Relaxed structures: monolayer GaS on Ca2N

The learned potential PET-MAD placed the sheet on the contact. DFT then relaxed the sheet and the contact's outer planes.

The sheet on a slab of the contact (Ca4Ga2N2S2), relaxed in r2SCAN+rVV10:
10
Lattice="3.5759 0 0 -1.788 3.0968 0 0 0 29.8292" pbc="T T F"
Ca 0 0 6.989
N 1.788 1.032 8.168
Ca 0 2.065 9.487
Ca 1.791 0.983 13.268
N 0.003 2.015 14.542
Ca 1.791 3.046 15.748
S 1.793 0.985 18.048
Ga 0.005 2.013 19.268
Ga 0.031 2.112 21.677
S 1.818 1.075 22.741
